Relaxed structures from a DFT study of a Si vacancy near the interface of Si3N4 on Si(001)

They can include metastable forms and reference structures, such as a clean host or a free molecule. Learned potentials proposed many of the starting structures, and made any amorphous part.

A periodic cell (H18N72Si162, charge -1, net moment 1 μB), relaxed in r2SCAN:
252
Lattice="11.5491 0 0 0 11.5491 0 0.5542 0.4135 28.1478" pbc="T T T"
H 7.212 2.573 -0.002
N 6.873 3.541 0.041
N 11.412 5.037 0.092
Si 6.575 8.958 0.066
N 6.568 10.648 0.136
H 0.141 5.989 0.298
N 4.051 3.945 0.471
N 4.171 0.231 0.584
Si 9.739 0.458 0.834
Si 9.938 4.57 0.994
Si 9.734 8.47 0.988
Si 2.494 3.473 1.161
Si 5.654 3.814 1.231
Si 2.563 11.531 1.259
Si 2.83 7.736 1.353
Si 5.659 11.429 1.434
Si 5.226 7.843 1.571
Si 10.006 2.395 2.254
Si 2.146 5.676 2.377
Si 9.789 6.395 2.403
Si 5.897 5.818 2.538
Si 9.641 10.201 2.51
Si 6.005 1.939 2.603
Si 2.182 9.649 2.603
Si 2.291 1.825 2.728
Si 5.728 9.691 2.953
Si 8.06 2.167 3.739
Si 0.211 6.081 3.742
Si 7.891 6.051 3.799
Si 0.118 9.912 3.795
Si 0.255 2.225 3.852
Si 3.982 5.784 3.928
Si 7.832 9.832 3.988
Si 4.159 1.966 4.095
Si 3.856 9.737 4.254
Si 7.976 4.077 5.133
Si 0.174 0.271 5.207
Si 7.899 0.268 5.238
Si 0.296 4.194 5.234
Si 0.174 7.953 5.178
Si 7.821 7.865 5.296
Si 4.094 3.961 5.372
Si 3.954 7.706 5.371
Si 4.012 0.14 5.508
Si 9.877 4.074 6.537
Si 9.814 0.193 6.611
Si 6.088 4.043 6.598
Si 9.804 7.864 6.568
Si 6.018 0.159 6.7
Si 2.017 0.299 6.693
Si 5.908 7.723 6.703
Si 2.024 7.895 6.673
Si 2.21 4.231 6.779
Si 9.831 2.16 7.931
Si 9.845 5.957 7.948
Si 5.993 2.129 7.977
Si 2.083 2.234 8.024
Si 5.937 9.713 7.974
Si 9.784 9.777 7.957
Si 2.038 9.86 7.955
Si 5.859 5.812 8.123
Si 2.263 6.21 8.302
Si 7.92 2.138 9.32
Si 4.047 2.192 9.322
Si 7.89 5.909 9.281
Si 3.968 9.73 9.286
Si 7.851 9.718 9.336
Si 11.707 2.18 9.359
Si 0.189 5.979 9.366
Si 11.693 9.766 9.351
Si 3.733 7.59 10.37
Si 4.093 4.244 10.518
Si 4.008 0.167 10.571
Si 7.879 0.164 10.595
Si 11.706 0.194 10.623
Si 7.904 4.054 10.717
Si 7.797 7.773 10.706
Si 11.75 4.089 10.751
Si 11.627 7.845 10.768
Si 2.102 0.203 11.941
Si 5.928 0.178 11.902
Si 5.726 7.691 11.892
Si 5.902 4.044 11.994
Si 2.209 4.099 12.009
Si 9.784 11.666 11.96
Si 9.818 4.062 12.085
Si 2.061 7.806 12.06
Si 9.7 7.782 12.109
Si 5.886 9.755 13.154
Si 2.157 2.127 13.303
Si 5.872 2.094 13.28
Si 9.804 2.052 13.261
Si 2.053 9.834 13.285
Si 9.751 9.751 13.348
Si 5.842 5.878 13.495
Si 2.12 5.914 13.556
Si 9.776 5.909 13.583
Si 7.839 2.005 14.506
Si 4.019 9.988 14.533
Si 11.74 2.018 14.564
Si 7.781 9.692 14.61
Si 11.687 9.754 14.683
Si 4.02 2.177 14.763
Si 7.769 5.835 14.882
Si 11.75 5.909 14.961
Si 4.004 5.912 15.074
Si 7.805 11.686 15.876
Si 4.103 8.201 15.952
Si 11.639 11.709 15.987
Si 4 0.258 16.091
Si 7.846 3.73 16.053
Si 11.708 3.777 16.08
Si 7.747 7.848 16.12
Si 11.828 7.961 16.226
Si 3.988 3.794 16.543
H 9.591 9.771 17.117
Si 9.659 0.644 17.237
Si 9.782 3.136 17.256
Si 9.722 8.281 17.285
Si 5.891 8.518 17.444
Si 2.346 8.665 17.383
Si 6.009 11.689 17.369
Si 1.982 11.77 17.377
Si 6.162 3.208 17.628
Si 1.806 3.301 17.713
N 6.057 10.12 18.166
N 2.105 10.235 18.25
N 6.269 1.536 18.446
N 1.627 1.628 18.464
N 2.763 7.426 18.546
N 5.65 7.369 18.731
H 6.37 6.653 18.779
N 9.807 3.975 18.858
N 6.652 4.323 18.935
N 1.341 4.514 18.935
H 11.577 7.174 18.906
H 6.797 10.083 18.878
N 4.02 5.094 19.435
Si 4.176 6.828 19.4
N 11.128 9.876 19.428
Si 9.922 11.141 19.369
Si 1.351 7.327 19.541
Si 9.817 8.699 19.598
Si 8.23 4.054 19.658
Si 11.334 4.232 19.746
Si 1.241 10.139 19.782
Si 0.784 1.356 20.029
N 8.747 10.066 20.111
N 10.668 0.862 20.184
Si 6.418 1.676 20.204
Si 5.375 4.295 20.18
Si 2.473 4.886 20.259
H 10.048 1.646 20.354
N 7.831 2.607 20.605
N 0.509 2.909 20.649
N 1.631 8.727 20.551
N 5.113 2.699 20.697
N 1.747 6.326 20.818
N 1.591 11.528 20.802
H 4.013 10.242 20.873
N 9.303 7.752 20.981
H 6.14 8.67 21.033
N 8.401 5.036 21.076
N 4.159 7.17 21.18
N 10.957 5.053 21.259
N 6.001 0.557 21.503
Si 2.581 7.72 21.529
H 6.527 5.786 21.596
Si 8.361 9.213 21.595
N 5.788 5.098 21.658
Si 9.603 6.14 21.675
N 6.633 9.215 21.74
N 3.097 4.371 21.811
N 3.997 10.392 21.884
Si 11.258 3.473 22.037
Si 8.31 3.575 21.984
Si 4.897 1.791 22.155
Si 4.293 5.701 22.208
Si 2.659 11.47 22.223
Si 5.711 10.57 22.294
N 3.181 1.57 22.361
N 9.794 2.76 22.374
H 11.604 8.762 22.492
Si 2.515 3.103 22.834
H 11.042 11.554 22.81
N 11.318 7.967 23.052
N 2.422 8.076 23.117
N 0.831 3.037 23.215
N 8.978 9.537 23.229
N 9.299 6.411 23.413
N 8.007 3.804 23.7
N 5.453 2.029 23.817
Si 9.828 8.081 23.832
N 2.108 10.838 23.806
N 10.906 11.517 23.82
N 8.235 0.939 23.86
Si 9.118 2.409 23.9
N 4.23 5.944 23.914
Si 1.115 7.428 23.938
N 6.064 10.821 24.006
N 1.368 5.785 24.094
H 4.448 7.923 24.249
Si 9.241 11.076 24.185
Si 2.68 9.247 24.318
N 3.094 3.524 24.373
Si 6.602 0.879 24.451
H 0.607 5.272 24.53
Si 8.401 5.321 24.477
Si 2.838 5.199 24.747
N 4.314 8.825 24.697
Si 11.998 2.743 24.843
Si 0.815 11.539 24.783
N 7.054 6.299 24.885
Si 5.506 5.64 25.019
N 10.29 2.511 25.069
Si 4.479 2.793 25.071
N 1.416 8.433 25.329
Si 5.572 9.77 25.295
N 1.31 1.487 25.539
N 10.107 8.398 25.557
N 5.25 4.138 25.791
N 11.958 4.081 25.909
N 8.826 10.838 25.864
N 9.122 4.882 26.011
N 6.598 1.01 26.196
N 11.91 10.715 26.159
N 3.942 1.73 26.32
Si 10.315 3.72 26.253
N 6.995 8.841 26.286
Si 11.677 9.037 26.271
Si 6.781 7.078 26.446
Si 8.831 9.225 26.366
N 2.826 5.336 26.486
N 4.764 10.583 26.528
N 5.204 6.52 26.567
Si 5.056 0.637 27.013
Si 2.323 1.718 26.951
H 4.057 10.042 27.008
Si 8.025 11.943 27.049
Si 4.455 5.063 27.075
Si 1.429 4.576 27.166
H 10.259 3.253 27.634
Si 8.601 5.088 27.688
N 7.807 6.587 27.686
Si 12.016 11.076 27.841
N 9.066 1.322 27.921
N 2.075 3.185 27.945
N 11.617 9.245 28.036
N 2.056 11.887 28.008
H 8.388 7.318 28.085
H 3.003 8.329 28.069
N 8.857 9.006 28.076

A periodic cell (H18N72Si162, charge -1, net moment 1 μB), relaxed in r2SCAN:
252
Lattice="11.5491 0 0 0 11.5491 0 0.5542 0.4135 28.1478" pbc="T T T"
H 7.183 2.55 0.007
N 6.841 3.518 0.051
N 11.381 5.019 0.092
Si 6.546 8.921 0.077
N 6.527 10.608 0.166
H 0.111 5.968 0.31
N 4.018 3.919 0.475
N 4.126 0.197 0.587
Si 9.697 0.435 0.832
Si 9.91 4.542 0.995
Si 9.704 8.446 0.988
Si 2.46 3.45 1.166
Si 5.616 3.776 1.24
Si 2.521 11.501 1.267
Si 2.782 7.699 1.35
Si 5.593 11.373 1.455
Si 5.177 7.797 1.564
Si 9.969 2.358 2.243
Si 2.099 5.646 2.384
Si 9.755 6.372 2.397
Si 9.596 10.176 2.508
Si 5.976 1.882 2.591
Si 5.838 5.785 2.557
Si 2.128 9.606 2.614
Si 2.254 1.792 2.723
Si 5.606 9.617 2.995
Si 8.025 2.15 3.73
Si 0.164 6.049 3.75
Si 0.208 2.168 3.828
Si 7.845 6.039 3.781
Si 11.615 9.865 3.807
Si 7.753 9.836 3.949
Si 3.918 5.723 3.956
Si 4.137 1.872 4.069
Si 3.727 9.594 4.348
Si 7.943 4.069 5.121
Si 0.155 0.225 5.205
Si 7.869 0.258 5.227
Si 0.261 4.124 5.186
Si 0.121 7.913 5.215
Si 7.748 7.882 5.239
Si 4.034 3.857 5.336
Si 3.735 7.539 5.549
Si 3.978 11.606 5.502
Si 9.853 4.09 6.509
Si 9.707 7.887 6.529
Si 9.792 0.198 6.598
Si 6.034 4.017 6.553
Si 5.844 7.79 6.63
Si 1.999 0.181 6.7
Si 5.992 0.162 6.689
Si 2.151 4.14 6.689
Si 1.743 7.599 6.964
Si 9.825 2.181 7.904
Si 9.85 6.001 7.907
Si 9.781 9.792 7.946
Si 5.982 2.134 7.973
Si 2.069 2.168 7.955
Si 5.956 5.892 7.989
Si 2.019 9.731 7.987
Si 5.939 9.732 7.976
Si 0.43 6.24 8.942
Si 3.882 5.88 9.125
Si 4.019 2.146 9.292
Si 7.923 2.161 9.3
Si 11.723 2.238 9.309
Si 7.92 5.953 9.287
Si 3.987 9.746 9.305
Si 7.863 9.75 9.33
Si 11.689 9.849 9.363
Si 0.321 4.284 10.496
Si 4.023 0.173 10.577
Si 7.896 0.198 10.59
Si 11.717 0.279 10.617
Si 4.053 4.1 10.628
Si 4.009 7.757 10.608
Si 7.927 4.085 10.689
Si 7.875 7.822 10.715
Si 11.754 7.874 10.661
Si 2.112 0.234 11.939
Si 5.955 0.232 11.908
Si 9.927 4.168 11.941
Si 2.151 4.126 12.018
Si 5.952 4.097 12.01
Si 5.902 7.826 12.049
Si 9.824 7.805 12.046
Si 9.808 11.72 11.952
Si 2.137 7.851 12.06
Si 9.867 2.152 13.183
Si 5.985 9.867 13.243
Si 5.908 2.146 13.288
Si 2.156 2.152 13.303
Si 9.823 9.78 13.311
Si 2.09 9.868 13.292
Si 5.901 5.924 13.525
Si 9.838 5.943 13.534
Si 2.157 5.956 13.552
Si 7.905 2.077 14.469
Si 4.059 10.034 14.545
Si 11.751 2.053 14.562
Si 7.883 9.753 14.637
Si 11.728 9.792 14.684
Si 4.038 2.22 14.754
Si 7.84 5.861 14.874
Si 11.785 5.943 14.95
Si 4.04 5.944 15.077
Si 7.883 11.757 15.863
Si 4.127 8.234 15.951
Si 11.661 11.745 15.986
Si 4.023 0.302 16.093
Si 7.886 3.765 16.055
Si 11.732 3.812 16.078
Si 7.789 7.879 16.113
Si 11.851 7.991 16.221
Si 4.008 3.822 16.546
H 9.621 9.798 17.134
Si 9.7 0.687 17.258
Si 9.812 3.168 17.265
Si 9.751 8.307 17.292
Si 6.052 11.728 17.341
Si 5.92 8.543 17.435
Si 2.367 8.687 17.381
Si 2.005 11.799 17.38
Si 6.185 3.235 17.624
Si 1.82 3.321 17.717
N 6.111 10.155 18.127
N 2.117 10.258 18.246
N 6.292 1.561 18.437
N 1.639 1.649 18.47
N 2.783 7.444 18.542
N 5.663 7.409 18.737
H 6.41 6.727 18.839
H 6.846 10.121 18.846
N 9.82 4.002 18.866
N 6.663 4.343 18.938
N 1.35 4.529 18.939
H 11.596 7.191 18.892
N 4.033 5.112 19.437
Si 4.192 6.847 19.404
N 11.14 9.888 19.433
Si 9.935 11.154 19.38
Si 1.367 7.341 19.532
Si 9.83 8.71 19.606
Si 8.24 4.067 19.662
Si 11.344 4.25 19.756
Si 1.254 10.154 19.78
Si 0.793 1.37 20.035
N 8.758 10.076 20.115
N 10.679 0.87 20.204
Si 6.423 1.687 20.202
Si 5.385 4.307 20.182
Si 2.483 4.901 20.259
H 10.057 1.655 20.369
N 1.646 8.741 20.544
N 7.835 2.616 20.601
N 5.117 2.709 20.696
N 0.512 2.923 20.653
N 1.752 6.339 20.812
N 1.6 11.539 20.8
H 4.006 10.251 20.876
N 9.304 7.758 20.983
H 6.146 8.695 21.005
N 8.403 5.043 21.082
N 4.164 7.176 21.188
N 10.96 5.061 21.273
N 5.999 0.563 21.5
Si 2.584 7.729 21.529
H 6.526 5.795 21.614
Si 8.36 9.219 21.596
N 5.789 5.103 21.667
Si 9.603 6.146 21.684
N 6.632 9.225 21.728
N 3.094 4.375 21.811
N 3.994 10.396 21.887
Si 11.252 3.475 22.041
Si 8.307 3.581 21.986
Si 4.896 1.796 22.154
Si 4.29 5.703 22.214
Si 2.656 11.474 22.229
Si 5.708 10.573 22.293
N 3.179 1.575 22.357
N 9.787 2.761 22.377
H 11.585 8.759 22.497
Si 2.507 3.104 22.831
H 11.015 11.549 22.815
N 11.3 7.961 23.054
N 2.405 8.075 23.117
N 0.823 3.029 23.216
N 8.963 9.532 23.235
N 9.283 6.407 23.421
N 7.993 3.797 23.698
N 5.439 2.019 23.825
Si 9.811 8.075 23.838
N 2.094 10.836 23.807
N 10.885 11.508 23.825
N 8.218 0.933 23.872
Si 9.104 2.402 23.9
N 4.216 5.935 23.921
Si 1.101 7.422 23.936
N 6.051 10.81 24.008
N 1.354 5.779 24.094
H 4.432 7.913 24.239
Si 9.221 11.068 24.199
Si 2.664 9.243 24.321
N 3.079 3.518 24.374
Si 6.584 0.867 24.463
H 0.593 5.268 24.535
Si 8.384 5.312 24.482
N 4.297 8.812 24.692
Si 11.984 2.736 24.842
Si 2.821 5.191 24.751
Si 0.795 11.53 24.785
N 7.034 6.284 24.892
Si 5.487 5.624 25.028
N 10.276 2.502 25.067
Si 4.456 2.779 25.077
N 1.397 8.428 25.329
Si 5.553 9.756 25.295
N 1.287 1.477 25.542
N 10.086 8.387 25.562
N 5.23 4.121 25.799
N 11.937 4.076 25.905
N 8.794 10.821 25.875
N 9.097 4.862 26.017
N 6.564 0.982 26.21
N 11.884 10.703 26.158
N 3.913 1.716 26.325
Si 10.297 3.707 26.254
N 6.97 8.822 26.291
Si 11.655 9.026 26.272
Si 8.805 9.207 26.372
N 2.804 5.322 26.491
Si 6.759 7.059 26.453
N 4.731 10.563 26.523
N 5.183 6.501 26.575
Si 5.017 0.614 27.019
Si 2.293 1.702 26.959
H 4.034 10.012 27.006
Si 4.431 5.045 27.083
Si 7.982 11.913 27.07
Si 1.404 4.563 27.169
H 10.248 3.224 27.631
Si 8.57 5.062 27.695
N 7.781 6.564 27.696
Si 11.979 11.062 27.842
N 9.019 1.303 27.928
N 2.042 3.169 27.947
N 11.585 9.233 28.036
N 2.019 11.867 28.012
H 8.372 7.291 28.089
H 2.952 8.294 28.067
N 8.828 8.98 28.079

A periodic cell (H18N72Si162, charge -1, net moment 1 μB), relaxed in r2SCAN:
252
Lattice="11.5491 0 0 0 11.5491 0 0.5542 0.4135 28.1478" pbc="T T T"
N 6.853 3.518 0.037
N 11.387 5.011 0.106
Si 6.558 8.933 0.06
N 6.546 10.622 0.132
H 0.111 5.963 0.32
N 4.033 3.923 0.476
N 4.15 0.201 0.583
Si 9.693 0.422 0.843
Si 9.909 4.535 0.999
Si 9.712 8.442 0.985
Si 2.475 3.448 1.165
Si 5.636 3.784 1.232
Si 2.809 7.703 1.348
Si 2.543 11.501 1.26
Si 5.638 11.396 1.432
Si 5.206 7.809 1.56
Si 9.958 2.344 2.249
Si 2.12 5.646 2.375
Si 9.751 6.367 2.404
Si 5.874 5.787 2.538
Si 9.6 10.149 2.53
Si 5.981 1.9 2.597
Si 2.161 9.611 2.605
Si 2.263 1.789 2.724
Si 5.702 9.651 2.949
Si 0.173 6.042 3.728
Si 0.201 2.142 3.817
Si 8.022 2.122 3.754
Si 7.855 6.018 3.815
Si 0.089 9.86 3.792
Si 3.959 5.741 3.925
Si 7.786 9.759 4.023
Si 4.137 1.909 4.084
Si 3.839 9.681 4.261
Si 7.928 4.042 5.146
Si 0.203 4.106 5.149
Si 0.164 0.209 5.212
Si 7.883 0.212 5.245
Si 0.14 7.91 5.175
Si 4.047 3.901 5.347
Si 3.914 7.649 5.387
Si 7.745 7.786 5.371
Si 4.001 0.086 5.508
Si 9.834 4.046 6.534
Si 9.805 0.159 6.615
Si 6.029 3.967 6.606
Si 2.078 4.091 6.634
Si 9.771 7.838 6.574
Si 2.013 0.201 6.707
Si 1.982 7.805 6.674
Si 6.008 11.631 6.701
Si 5.799 7.623 6.82
Si 9.83 2.137 7.926
Si 9.794 5.938 7.948
Si 6.001 2.054 7.966
Si 2.07 2.169 7.986
Si 5.928 9.662 8.019
Si 2.059 9.762 7.985
Si 9.788 9.753 7.968
Si 2.133 5.964 8.105
Si 5.788 5.637 8.27
Si 7.928 2.132 9.321
Si 4.054 2.245 9.275
Si 11.715 2.168 9.348
Si 7.871 5.903 9.328
Si 11.704 5.957 9.326
Si 3.986 9.735 9.35
Si 7.865 9.71 9.354
Si 11.706 9.752 9.359
Si 4.251 4.448 10.273
Si 4.018 0.228 10.565
Si 7.896 0.168 10.603
Si 11.725 0.193 10.621
Si 3.928 7.695 10.612
Si 7.967 4.047 10.736
Si 0.233 4.096 10.725
Si 7.838 7.79 10.747
Si 11.709 7.83 10.756
Si 5.942 0.239 11.904
Si 2.122 0.26 11.94
Si 5.938 4.147 11.944
Si 2.302 4.236 11.882
Si 5.837 7.831 12.04
Si 9.808 11.682 11.963
Si 9.879 4.075 12.098
Si 9.775 7.793 12.103
Si 2.123 7.888 12.103
Si 2.219 2.236 13.227
Si 5.881 2.18 13.244
Si 5.962 9.871 13.24
Si 9.838 2.071 13.266
Si 9.796 9.77 13.349
Si 2.075 9.907 13.314
Si 5.896 5.936 13.518
Si 2.167 5.968 13.542
Si 9.819 5.931 13.588
Si 7.854 2.066 14.488
Si 11.799 2.088 14.532
Si 4.049 10.043 14.555
Si 4.041 2.234 14.744
Si 7.85 9.762 14.652
Si 11.717 9.812 14.698
Si 7.814 5.869 14.898
Si 11.796 5.943 14.953
Si 4.04 5.949 15.074
Si 7.849 11.756 15.885
Si 4.129 8.237 15.955
Si 11.682 11.775 15.974
Si 4.022 0.317 16.09
Si 7.872 3.768 16.061
Si 11.736 3.82 16.079
Si 7.775 7.89 16.128
Si 11.86 8 16.221
Si 4.008 3.833 16.542
H 9.628 9.802 17.122
Si 9.703 0.706 17.237
Si 9.809 3.178 17.256
Si 9.753 8.312 17.283
Si 2.011 0.258 17.383
Si 2.371 8.694 17.385
Si 6.035 11.73 17.361
Si 5.911 8.551 17.45
Si 6.177 3.241 17.629
Si 1.824 3.329 17.717
N 6.078 10.16 18.156
N 2.127 10.266 18.25
N 6.282 1.57 18.446
N 1.646 1.657 18.473
N 2.783 7.451 18.548
N 5.664 7.409 18.746
H 6.401 6.713 18.821
N 9.821 4.008 18.862
N 6.661 4.351 18.941
N 1.351 4.537 18.939
H 11.594 7.196 18.896
H 6.817 10.127 18.87
N 4.033 5.117 19.441
Si 4.191 6.851 19.408
N 11.146 9.898 19.423
Si 9.942 11.163 19.363
Si 1.366 7.348 19.535
Si 9.836 8.718 19.595
Si 8.24 4.075 19.658
Si 11.345 4.256 19.753
Si 1.258 10.162 19.779
Si 0.797 1.378 20.034
N 8.765 10.085 20.103
N 10.681 0.879 20.193
Si 6.424 1.697 20.204
Si 5.386 4.317 20.187
Si 2.483 4.907 20.261
H 10.06 1.663 20.357
N 1.643 8.748 20.548
N 7.838 2.624 20.6
N 5.119 2.72 20.702
N 0.516 2.93 20.652
N 1.752 6.346 20.815
N 1.6 11.546 20.803
H 4.008 10.257 20.873
N 9.311 7.767 20.975
H 6.153 8.703 20.996
N 8.405 5.051 21.079
N 4.164 7.183 21.191
N 10.963 5.069 21.269
N 6.001 0.571 21.5
Si 2.585 7.736 21.53
H 6.524 5.809 21.614
Si 8.367 9.228 21.584
N 5.791 5.114 21.671
Si 9.606 6.155 21.677
N 6.638 9.234 21.719
N 3.095 4.384 21.814
N 3.998 10.402 21.885
Si 11.258 3.484 22.039
Si 8.312 3.588 21.982
Si 4.897 1.803 22.154
Si 4.291 5.711 22.216
Si 2.659 11.48 22.229
Si 5.713 10.58 22.286
N 3.181 1.581 22.36
N 9.793 2.77 22.373
H 11.597 8.757 22.484
Si 2.511 3.111 22.834
H 11.035 11.548 22.813
N 11.31 7.966 23.05
N 2.412 8.08 23.118
N 0.827 3.038 23.217
N 8.972 9.54 23.224
N 9.287 6.416 23.414
N 7.999 3.804 23.696
N 5.444 2.027 23.822
Si 9.818 8.083 23.829
N 2.102 10.841 23.809
N 10.896 11.512 23.822
N 8.226 0.94 23.861
Si 9.111 2.409 23.895
N 4.218 5.941 23.924
Si 1.107 7.428 23.936
N 6.059 10.818 24.001
N 1.358 5.785 24.101
H 4.438 7.917 24.239
Si 9.23 11.074 24.184
Si 2.672 9.248 24.319
N 3.083 3.523 24.378
Si 6.592 0.876 24.451
H 0.596 5.275 24.54
Si 8.391 5.32 24.476
N 4.306 8.817 24.69
Si 11.991 2.74 24.842
Si 2.825 5.196 24.756
Si 0.802 11.533 24.789
N 7.04 6.289 24.889
Si 5.493 5.629 25.027
N 10.283 2.507 25.064
Si 4.463 2.784 25.076
N 1.406 8.434 25.329
Si 5.563 9.762 25.287
N 1.295 1.48 25.543
N 10.096 8.391 25.555
N 5.235 4.127 25.799
N 11.945 4.077 25.911
N 8.806 10.825 25.859
N 9.109 4.872 26.011
N 6.578 0.998 26.197
N 11.888 10.708 26.164
N 3.924 1.719 26.324
Si 10.303 3.711 26.251
N 6.982 8.827 26.283
Si 11.663 9.029 26.271
Si 6.768 7.065 26.449
Si 8.817 9.213 26.362
N 2.81 5.326 26.497
N 4.747 10.571 26.518
N 5.192 6.507 26.576
Si 5.036 0.621 27.012
Si 2.304 1.704 26.957
H 4.049 10.02 27.001
Si 8 11.922 27.045
Si 4.439 5.05 27.084
Si 1.412 4.563 27.175
H 10.244 3.228 27.627
Si 8.58 5.066 27.686
N 7.792 6.568 27.69
N 9.04 1.3 27.918
N 2.055 3.168 27.95
Si 11.993 11.056 27.85
N 11.598 9.226 28.038
N 2.032 11.869 28.011
H 7.747 2.964 28.137
H 8.381 7.296 28.085
H 2.979 8.297 28.065
N 8.841 8.988 28.071
